Relaxed surfaces of ThNiBC (P4/nmm)

Miller indices refer to the conventional cell with roughly a = 3.7 Å, c = 7.5 Å. A slab's termination, or an adsorbate's site, needn't be the most stable one. Unless it was free, the lattice is the bulk crystal's, which may come from another functional.

A (001) slab (2 B, 2 C, 2 Ni and 2 Th atoms), relaxed in RPBE:
8
Lattice="3.7977 0 0 0 3.7977 0 0 0 20.7846" pbc="T T F"
C 2.848 2.848 7.783
Th 0.949 0.949 8.05
B 2.848 2.848 9.322
Ni 2.848 0.949 10.392
Ni 0.949 2.848 10.392
B 0.949 0.949 11.462
Th 2.848 2.848 12.734
C 0.949 0.949 13.001

A (001) slab with N added as an adsorbate (4 B, 4 C, 1 N, 4 Ni and 4 Th atoms), relaxed in RPBE with the first 10 atoms held:
17
Lattice="3.7977 3.7977 0 -3.7977 3.7977 0 0 0 20.7846" pbc="T T F"
C -0.949 2.848 6.533
C 2.848 2.848 6.533
Th 0.949 0.949 6.8
Th 0.949 4.747 6.8
B -0.949 2.848 8.072
B 2.848 2.848 8.072
Ni -0.949 0.949 9.142
Ni -2.848 2.848 9.142
Ni 0.949 2.848 9.142
Ni -0.949 4.747 9.142
B 0.949 0.967 10.135
B 0.949 4.722 10.12
Th -0.894 2.817 11.544
Th 2.793 2.817 11.544
C -2.849 4.55 11.648
C 0.949 4.799 11.696
N 0.949 3.858 12.681

A (001) slab with N added as an adsorbate (4 B, 4 C, 1 N, 4 Ni and 4 Th atoms), relaxed in RPBE with the first 10 atoms held:
17
Lattice="3.7977 3.7977 0 -3.7977 3.7977 0 0 0 20.7846" pbc="T T F"
C -0.949 2.848 6.533
C 2.848 2.848 6.533
Th 0.949 0.949 6.8
Th 0.949 4.747 6.8
B -0.949 2.848 8.072
B 2.848 2.848 8.072
Ni -0.949 0.949 9.142
Ni -2.848 2.848 9.142
Ni 0.949 2.848 9.142
Ni -0.949 4.747 9.142
B 0.956 0.956 10.095
B 0.949 4.747 10.15
Th 2.857 2.857 11.497
C 0.93 0.93 11.624
Th -0.876 2.922 11.578
C 1.091 4.888 11.673
N 1.415 1.415 12.754

A (001) slab with O added as an adsorbate (4 B, 4 C, 4 Ni, 1 O and 4 Th atoms), relaxed in RPBE with the first 10 atoms held:
17
Lattice="3.7977 3.7977 0 -3.7977 3.7977 0 0 0 20.7846" pbc="T T F"
C -0.949 2.848 6.533
C 2.848 2.848 6.533
Th 0.949 0.949 6.8
Th 0.949 4.747 6.8
B -0.949 2.848 8.072
B 2.848 2.848 8.072
Ni -0.949 0.949 9.142
Ni -2.848 2.848 9.142
Ni 0.949 2.848 9.142
Ni -0.949 4.747 9.142
B 0.923 0.949 10.163
B 0.96 4.747 10.171
Th -0.921 2.823 11.511
Th -0.921 6.671 11.511
C 0.772 4.747 11.69
C -2.7 4.747 11.761
O -0.02 0.949 12.686

A (001) slab with O added as an adsorbate (4 B, 4 C, 4 Ni, 1 O and 4 Th atoms), relaxed in RPBE with the first 10 atoms held:
17
Lattice="3.7977 3.7977 0 -3.7977 3.7977 0 0 0 20.7846" pbc="T T F"
C -0.949 2.848 6.533
C 2.848 2.848 6.533
Th 0.949 0.949 6.8
Th 0.949 4.747 6.8
B -0.949 2.848 8.072
B 2.848 2.848 8.072
Ni -0.949 0.949 9.142
Ni -2.848 2.848 9.142
Ni 0.949 2.848 9.142
Ni -0.949 4.747 9.142
B 0.929 0.969 10.011
B 0.929 4.728 10.012
C -2.314 4.443 11.361
C 1.482 5.049 11.364
Th -0.75 6.646 11.661
Th -0.445 2.848 11.812
O 1.337 2.846 13.077

A (001) slab with O added as an adsorbate (4 B, 4 C, 4 Ni, 1 O and 4 Th atoms), relaxed in RPBE with the first 10 atoms held:
17
Lattice="3.7977 3.7977 0 -3.7977 3.7977 0 0 0 20.7846" pbc="T T F"
C -0.949 2.848 6.533
C 2.848 2.848 6.533
Th 0.949 0.949 6.8
Th 0.949 4.747 6.8
B -0.949 2.848 8.072
B 2.848 2.848 8.072
Ni -0.949 0.949 9.142
Ni -2.848 2.848 9.142
Ni 0.949 2.848 9.142
Ni -0.949 4.747 9.142
B 0.957 0.957 10.147
B 0.948 4.746 10.179
Th -0.965 2.833 11.51
Th 2.818 2.818 11.515
C 0.763 0.763 11.721
C 0.993 4.79 11.706
O 1.432 1.432 12.76

A (001) slab (4 B, 4 C, 4 Ni and 4 Th atoms), relaxed in RPBE with the first 10 atoms held:
16
Lattice="3.7977 3.7977 0 -3.7977 3.7977 0 0 0 20.7846" pbc="T T F"
C -0.949 2.848 6.533
C 2.848 2.848 6.533
Th 0.949 0.949 6.8
Th 0.949 4.747 6.8
B -0.949 2.848 8.072
B 2.848 2.848 8.072
Ni -0.949 0.949 9.142
Ni -2.848 2.848 9.142
Ni 0.949 2.848 9.142
Ni -0.949 4.747 9.142
B 0.95 0.949 10.211
B 0.95 4.747 10.211
Th -0.949 2.848 11.484
Th -0.949 6.646 11.484
C -2.846 4.747 11.749
C 0.952 4.747 11.749
